Relaxed structures: Pm-3m SrTiO3(110) on Pna21 CdP2(100)

4 cells of SrTiO3(110) on 3 of CdP2(100), with [1-10] along [010]; the film is strained by −0.6% and −2.1% in the plane and +1.0% along its normal. The learned potential PET-MAD placed the film on the substrate, for up to three pairs of terminations. DFT then relaxed up to 6 Å on each side of the interface, with the rest of the substrate held and the rest of the film rigid, and the same atoms of each slab alone.

The interface (24 Cd, 84 O, 48 P, 28 Sr and 28 Ti atoms), relaxed in r2SCAN+rVV10:
212
Lattice="0 5.4024 0 -15.5102 0 0 0 0 51.84" pbc="T T F"
P -10.988 2.498 6.806
P -5.818 2.498 6.806
P -0.648 2.498 6.806
Cd -12.715 0.645 7.091
Cd -7.545 0.645 7.091
Cd -2.375 0.645 7.091
P -12.099 3.843 8.098
P -6.929 3.843 8.098
P -1.759 3.843 8.098
P -14.8 1.497 8.251
P -9.63 1.497 8.251
P -4.46 1.497 8.251
P -13.722 3.017 9.357
P -8.552 3.017 9.357
P -3.382 3.017 9.357
Cd -15.496 4.845 9.697
Cd -10.326 4.845 9.697
Cd -5.156 4.845 9.697
Cd -12.922 2.16 11.591
Cd -7.752 2.16 11.591
Cd -2.582 2.16 11.591
P -11.135 0.318 11.925
P -5.965 0.318 11.925
P -0.795 0.318 11.925
P -12.153 4.176 13.049
P -6.983 4.176 13.049
P -1.813 4.176 13.049
P -14.738 1.226 13.174
P -9.568 1.226 13.174
P -4.398 1.226 13.174
P -13.72 5.085 14.297
P -8.55 5.085 14.297
P -3.38 5.085 14.297
Cd -15.507 3.242 14.632
Cd -10.337 3.242 14.632
Cd -5.167 3.242 14.632
Cd -12.922 0.541 16.55
Cd -7.752 0.541 16.55
Cd -2.582 0.541 16.55
P -11.135 2.384 16.885
P -5.965 2.384 16.885
P -0.795 2.384 16.885
P -12.153 3.927 18.009
P -6.983 3.927 18.009
P -1.813 3.927 18.009
P -14.738 1.475 18.133
P -9.568 1.475 18.133
P -4.398 1.475 18.133
P -13.72 3.019 19.257
P -8.55 3.019 19.257
P -3.38 3.019 19.257
Cd -15.507 4.861 19.592
Cd -10.337 4.861 19.592
Cd -5.167 4.861 19.592
Cd -7.652 2.127 21.443
Cd -2.587 2.136 21.533
Cd -12.952 2.172 21.513
P -11.189 0.312 21.802
P -5.88 0.307 21.877
P -0.821 0.266 21.865
P -9.519 1.196 22.94
P -7.03 4.2 22.907
P -1.832 4.14 23.023
P -12.221 4.214 22.988
P -14.741 1.197 23.08
P -4.308 1.147 23.203
Cd -10.197 3.279 24.179
P -8.487 5.213 24.239
Cd -15.349 3.32 24.338
Cd -5.176 3.235 24.351
P -3.315 5.032 24.402
P -13.609 5.273 24.358
O -2.567 2.471 26.142
O -14.314 2.456 26.208
O -10.353 2.476 26.246
O -6.372 2.532 26.174
Sr -12.33 1.26 27.058
Sr -8.364 1.275 27.083
O -0.646 4.22 27.1
Sr -4.464 1.261 27.216
Ti -2.578 3.844 27.21
Sr -0.688 1.281 27.252
Ti -14.222 3.868 27.302
O -12.285 4.105 27.276
O -4.526 4.135 27.317
Ti -10.337 3.857 27.424
Ti -6.457 3.853 27.404
O -8.397 4.078 27.36
O -10.353 0.236 28.388
O -6.456 0.215 28.417
O -2.563 0.132 28.53
O -14.233 0.183 28.467
O -2.523 2.829 28.771
O -14.281 2.884 28.832
O -10.358 2.909 28.926
O -6.445 2.872 28.892
Ti -10.35 1.241 30.006
Ti -6.462 1.241 30.02
Ti -14.223 1.262 30.009
O -12.282 1.311 30.024
O -8.404 1.284 30.024
O -4.522 1.317 30.019
Ti -2.578 1.266 30.007
O -0.64 1.31 30.07
Sr -12.329 3.975 30.102
Sr -8.392 3.956 30.126
Sr -4.458 3.982 30.069
Sr -0.674 4 30.089
O -10.351 5.258 31.317
O -6.449 5.262 31.328
O -14.216 5.299 31.355
O -2.59 5.324 31.385
O -10.331 2.55 31.517
O -14.202 2.596 31.488
O -6.479 2.555 31.509
O -2.593 2.624 31.467
Sr -12.279 1.271 32.813
Sr -8.401 1.271 32.813
Sr -4.524 1.271 32.813
Sr -0.646 1.271 32.813
Ti -14.218 3.972 32.813
O -12.279 3.972 32.813
Ti -10.34 3.972 32.813
O -8.401 3.972 32.813
Ti -6.463 3.972 32.813
O -4.524 3.972 32.813
Ti -2.585 3.972 32.813
O -0.646 3.972 32.813
O -14.218 2.622 34.206
O -10.34 2.622 34.206
O -6.463 2.622 34.206
O -2.585 2.622 34.206
O -14.218 5.323 34.206
O -10.34 5.323 34.206
O -6.463 5.323 34.206
O -2.585 5.323 34.206
Ti -14.218 1.271 35.599
O -12.279 1.271 35.599
Ti -10.34 1.271 35.599
O -8.401 1.271 35.599
Ti -6.463 1.271 35.599
O -4.524 1.271 35.599
Ti -2.585 1.271 35.599
O -0.646 1.271 35.599
Sr -12.279 3.972 35.599
Sr -8.401 3.972 35.599
Sr -4.524 3.972 35.599
Sr -0.646 3.972 35.599
O -14.218 2.622 36.993
O -10.34 2.622 36.993
O -6.463 2.622 36.993
O -2.585 2.622 36.993
O -14.218 5.323 36.993
O -10.34 5.323 36.993
O -6.463 5.323 36.993
O -2.585 5.323 36.993
Sr -12.279 1.271 38.386
Sr -8.401 1.271 38.386
Sr -4.524 1.271 38.386
Sr -0.646 1.271 38.386
Ti -14.218 3.972 38.386
O -12.279 3.972 38.386
Ti -10.34 3.972 38.386
O -8.401 3.972 38.386
Ti -6.463 3.972 38.386
O -4.524 3.972 38.386
Ti -2.585 3.972 38.386
O -0.646 3.972 38.386
O -14.218 2.622 39.779
O -10.34 2.622 39.779
O -6.463 2.622 39.779
O -2.585 2.622 39.779
O -14.218 5.323 39.779
O -10.34 5.323 39.779
O -6.463 5.323 39.779
O -2.585 5.323 39.779
Sr -12.278 3.948 41.13
Sr -8.4 3.948 41.13
Sr -4.522 3.948 41.13
Sr -0.645 3.948 41.13
Ti -14.216 1.214 41.185
Ti -10.339 1.214 41.185
Ti -6.461 1.214 41.185
Ti -2.583 1.214 41.185
O -12.279 1.285 41.174
O -8.401 1.285 41.174
O -4.524 1.285 41.174
O -0.646 1.285 41.174
O -14.218 2.788 42.431
O -10.34 2.788 42.431
O -6.463 2.788 42.431
O -2.585 2.788 42.431
O -14.216 0.068 42.668
O -10.339 0.068 42.668
O -6.461 0.068 42.668
O -2.584 0.068 42.668
Sr -12.277 1.212 43.915
Sr -8.4 1.212 43.915
Sr -4.522 1.212 43.915
Sr -0.645 1.212 43.915
Ti -14.216 3.72 43.987
Ti -10.339 3.72 43.987
Ti -6.461 3.72 43.987
Ti -2.584 3.72 43.987
O -12.277 4.134 44.134
O -8.399 4.134 44.134
O -4.522 4.134 44.134
O -0.644 4.134 44.134
O -14.215 2.309 45.015
O -10.338 2.309 45.015
O -6.46 2.309 45.015
O -2.582 2.309 45.015

The strained slab of Pm-3m SrTiO3(110) alone (84 O, 28 Sr and 28 Ti atoms), relaxed in r2SCAN+rVV10:
140
Lattice="0 5.4024 0 -15.5102 0 0 0 0 32" pbc="T T F"
O -14.217 2.33 6.602
O -10.34 2.33 6.602
O -6.462 2.33 6.602
O -2.584 2.33 6.601
O -12.279 4.136 7.495
O -8.401 4.135 7.497
O -4.523 4.136 7.495
O -0.646 4.136 7.496
Ti -14.217 3.737 7.632
Ti -10.34 3.737 7.632
Ti -6.462 3.737 7.632
Ti -2.585 3.737 7.632
Sr -12.278 1.225 7.67
Sr -8.401 1.224 7.67
Sr -4.523 1.225 7.67
Sr -0.646 1.225 7.67
O -14.217 0.089 8.907
O -10.34 0.089 8.906
O -6.462 0.089 8.906
O -2.584 0.089 8.907
O -14.217 2.807 9.195
O -10.341 2.807 9.195
O -6.461 2.807 9.195
O -2.586 2.806 9.195
Ti -14.218 1.211 10.409
Ti -10.34 1.211 10.409
Ti -6.462 1.211 10.409
Ti -2.585 1.211 10.409
O -12.279 1.291 10.418
O -8.401 1.292 10.417
O -4.524 1.291 10.418
O -0.646 1.292 10.417
Sr -12.279 3.95 10.469
Sr -8.401 3.95 10.468
Sr -4.523 3.95 10.469
Sr -0.646 3.95 10.468
O -14.218 5.277 11.763
O -10.339 5.277 11.762
O -6.463 5.277 11.763
O -2.584 5.277 11.763
O -14.218 2.575 11.872
O -10.34 2.575 11.872
O -6.463 2.575 11.872
O -2.585 2.575 11.872
Sr -12.279 1.244 13.207
Sr -8.401 1.244 13.207
Sr -4.524 1.244 13.207
Sr -0.646 1.244 13.207
Ti -14.218 3.945 13.207
O -12.279 3.945 13.207
Ti -10.34 3.945 13.207
O -8.401 3.945 13.207
Ti -6.463 3.945 13.207
O -4.524 3.945 13.207
Ti -2.585 3.945 13.207
O -0.646 3.945 13.207
O -14.218 2.594 14.601
O -10.34 2.594 14.601
O -6.463 2.594 14.601
O -2.585 2.594 14.601
O -14.218 5.295 14.601
O -10.34 5.295 14.601
O -6.463 5.295 14.601
O -2.585 5.295 14.601
Ti -14.218 1.244 15.994
O -12.279 1.244 15.994
Ti -10.34 1.244 15.994
O -8.401 1.244 15.994
Ti -6.463 1.244 15.994
O -4.524 1.244 15.994
Ti -2.585 1.244 15.994
O -0.646 1.244 15.994
Sr -12.279 3.945 15.994
Sr -8.401 3.945 15.994
Sr -4.524 3.945 15.994
Sr -0.646 3.945 15.994
O -14.218 2.594 17.387
O -10.34 2.594 17.387
O -6.463 2.594 17.387
O -2.585 2.594 17.387
O -14.218 5.295 17.387
O -10.34 5.295 17.387
O -6.463 5.295 17.387
O -2.585 5.295 17.387
Sr -12.279 1.244 18.78
Sr -8.401 1.244 18.78
Sr -4.524 1.244 18.78
Sr -0.646 1.244 18.78
Ti -14.218 3.945 18.78
O -12.279 3.945 18.78
Ti -10.34 3.945 18.78
O -8.401 3.945 18.78
Ti -6.463 3.945 18.78
O -4.524 3.945 18.78
Ti -2.585 3.945 18.78
O -0.646 3.945 18.78
O -14.218 2.594 20.173
O -10.34 2.594 20.173
O -6.463 2.594 20.173
O -2.585 2.594 20.173
O -14.218 5.295 20.173
O -10.34 5.295 20.173
O -6.463 5.295 20.173
O -2.585 5.295 20.173
Sr -12.278 3.92 21.525
Sr -8.4 3.92 21.525
Sr -4.522 3.92 21.525
Sr -0.645 3.92 21.525
Ti -14.216 1.186 21.58
Ti -10.339 1.186 21.58
Ti -6.461 1.186 21.58
Ti -2.583 1.186 21.58
O -12.279 1.257 21.568
O -8.401 1.257 21.568
O -4.524 1.257 21.568
O -0.646 1.257 21.568
O -14.218 2.761 22.825
O -10.34 2.761 22.825
O -6.463 2.761 22.825
O -2.585 2.761 22.825
O -14.216 0.041 23.063
O -10.339 0.041 23.063
O -6.461 0.041 23.063
O -2.584 0.041 23.063
Sr -12.277 1.184 24.309
Sr -8.4 1.184 24.309
Sr -4.522 1.184 24.309
Sr -0.645 1.184 24.309
Ti -14.216 3.692 24.382
Ti -10.339 3.692 24.382
Ti -6.461 3.692 24.382
Ti -2.584 3.692 24.382
O -12.277 4.106 24.528
O -8.399 4.106 24.528
O -4.522 4.106 24.528
O -0.644 4.106 24.528
O -14.215 2.281 25.409
O -10.338 2.281 25.409
O -6.46 2.281 25.409
O -2.582 2.281 25.409
